Relaxed surfaces of Hf2ZnB2 (P-6m2)

Miller indices refer to the conventional cell with roughly a = 3.2 Å, c = 7.7 Å. A slab's termination, or an adsorbate's site, needn't be the most stable one. Unless it was free, the lattice is the bulk crystal's, which may come from another functional.

A (0001) slab (4 B, 4 Hf and 2 Zn atoms), relaxed in r2SCAN with the first 4 atoms held:
10
Lattice="3.1362 0 0 -1.5681 2.716 0 0 0 28.8257" pbc="T T F"
Zn 0 1.811 13.237
Hf 0 0 15.589
B 1.568 0.905 17.281
B 0 1.811 17.281
Hf 0 0 7.524
B 1.568 0.905 9.211
B 0 1.811 9.199
Hf 0 0 10.894
Hf 0 0 18.989
Zn 0 1.811 21.215
